Relaxed surfaces of Ti2TcSi6 (C222)

Miller indices refer to the conventional cell with roughly a = 4.7 Å, b = 8.2 Å, c = 6.5 Å. A slab's termination, or an adsorbate's site, needn't be the most stable one. Unless it was free, the lattice is the bulk crystal's, which may come from another functional.

A (001) slab (12 Si, 2 Tc and 4 Ti atoms), relaxed in RPBE:
18
Lattice="4.685 0 0 2.3425 4.1042 0 0 0 25.5904" pbc="T T F"
Ti 1.171 2.052 7.32
Si 3.565 0.67 7.367
Si 3.462 3.434 7.367
Si 2.332 1.358 9.508
Si 4.695 2.746 9.508
Tc 0 0 9.583
Si 1.234 0.655 11.698
Ti 3.514 2.052 11.709
Si 5.794 3.449 11.698
Si 3.451 0.655 13.892
Ti 1.171 2.052 13.881
Si 3.576 3.449 13.892
Tc 0 0 16.007
Si 2.353 1.358 16.082
Si 4.675 2.746 16.082
Si 1.12 0.67 18.223
Si 5.908 3.434 18.223
Ti 3.514 2.052 18.271

A (001) slab with S added as an adsorbate (1 S, 36 Si, 6 Tc and 12 Ti atoms), relaxed in RPBE with the first 27 atoms held:
55
Lattice="7.0275 4.1042 0 -7.0275 4.1042 0 0 0 25.5904" pbc="T T F"
Si -1.12 0.67 6.117
Ti -3.514 2.052 6.07
Ti 1.171 2.052 6.07
Si -1.223 3.434 6.117
Si 3.462 3.434 6.117
Si -3.462 4.774 6.117
Si 1.223 4.774 6.117
Ti -1.171 6.156 6.07
Si 1.12 7.539 6.117
Tc 0 0 8.333
Si -4.675 2.746 8.258
Si 0.01 2.746 8.258
Si 4.695 2.746 8.258
Tc -2.343 4.104 8.333
Tc 2.343 4.104 8.333
Si -4.695 5.463 8.258
Si -0.01 5.463 8.258
Si 4.675 5.463 8.258
Si -3.576 3.449 10.448
Si 1.109 3.449 10.448
Si 5.794 3.449 10.448
Si -5.794 4.76 10.448
Si -1.109 4.76 10.448
Si 3.576 4.76 10.448
Ti -1.171 2.052 10.459
Ti 3.514 2.052 10.459
Ti 1.171 6.156 10.459
Ti -3.513 2.053 12.64
Ti 1.164 2.052 12.625
Si -1.11 3.447 12.65
Si 3.571 3.461 12.617
Si -3.571 4.748 12.616
Ti -1.163 6.158 12.625
Si -5.805 3.444 12.66
Si 1.11 4.762 12.65
Si 5.805 4.765 12.66
Si 4.649 2.734 14.749
Si -4.647 5.475 14.749
Si -0.013 2.75 14.848
Tc -2.354 4.126 14.757
Tc 2.355 4.085 14.758
Si 0.015 5.461 14.848
Tc 0.001 0.002 14.871
Si -2.333 1.368 14.853
Si 2.335 6.842 14.853
Si 1.281 0.759 16.912
Ti 3.516 2.053 16.945
Si -1.281 7.456 16.911
Ti -1.179 2.064 17.048
Si 1.249 3.445 16.992
Si -3.444 3.459 16.992
Si -1.247 4.765 16.991
Si 3.448 4.75 16.993
Ti 1.182 6.147 17.049
S -0.002 0.007 18.655

A (001) slab with S added as an adsorbate (1 S, 36 Si, 6 Tc and 12 Ti atoms), relaxed in RPBE with the first 27 atoms held:
55
Lattice="7.0275 4.1042 0 -7.0275 4.1042 0 0 0 25.5904" pbc="T T F"
Si -1.12 0.67 6.117
Ti -3.514 2.052 6.07
Ti 1.171 2.052 6.07
Si -1.223 3.434 6.117
Si 3.462 3.434 6.117
Si -3.462 4.774 6.117
Si 1.223 4.774 6.117
Ti -1.171 6.156 6.07
Si 1.12 7.539 6.117
Tc 0 0 8.333
Si -4.675 2.746 8.258
Si 0.01 2.746 8.258
Si 4.695 2.746 8.258
Tc -2.343 4.104 8.333
Tc 2.343 4.104 8.333
Si -4.695 5.463 8.258
Si -0.01 5.463 8.258
Si 4.675 5.463 8.258
Si -3.576 3.449 10.448
Si 1.109 3.449 10.448
Si 5.794 3.449 10.448
Si -5.794 4.76 10.448
Si -1.109 4.76 10.448
Si 3.576 4.76 10.448
Ti -1.171 2.052 10.459
Ti 3.514 2.052 10.459
Ti 1.171 6.156 10.459
Ti -3.514 2.052 12.635
Ti 1.168 2.054 12.63
Si -1.109 3.45 12.638
Si 3.575 3.448 12.646
Si -5.803 3.455 12.637
Si -3.575 4.761 12.646
Si 1.109 4.759 12.638
Si 5.803 4.753 12.637
Ti -1.168 6.155 12.63
Tc 0 0 14.773
Si -2.31 1.394 14.813
Si 2.334 1.368 14.815
Si -0.001 2.759 14.845
Tc -2.34 4.079 14.775
Tc 2.34 4.13 14.775
Si 0.001 5.449 14.845
Si -2.334 6.84 14.815
Si 2.31 6.815 14.813
Si -3.684 3.692 16.868
Si 3.684 4.517 16.868
Si 1.067 0.722 17.004
Ti -1.171 2.051 17.024
Ti 3.514 2.052 16.986
Si 1.235 3.374 16.997
Si -1.235 4.834 16.997
Ti 1.171 6.158 17.024
Si -1.067 7.487 17.004
S -3.514 2.052 18.389
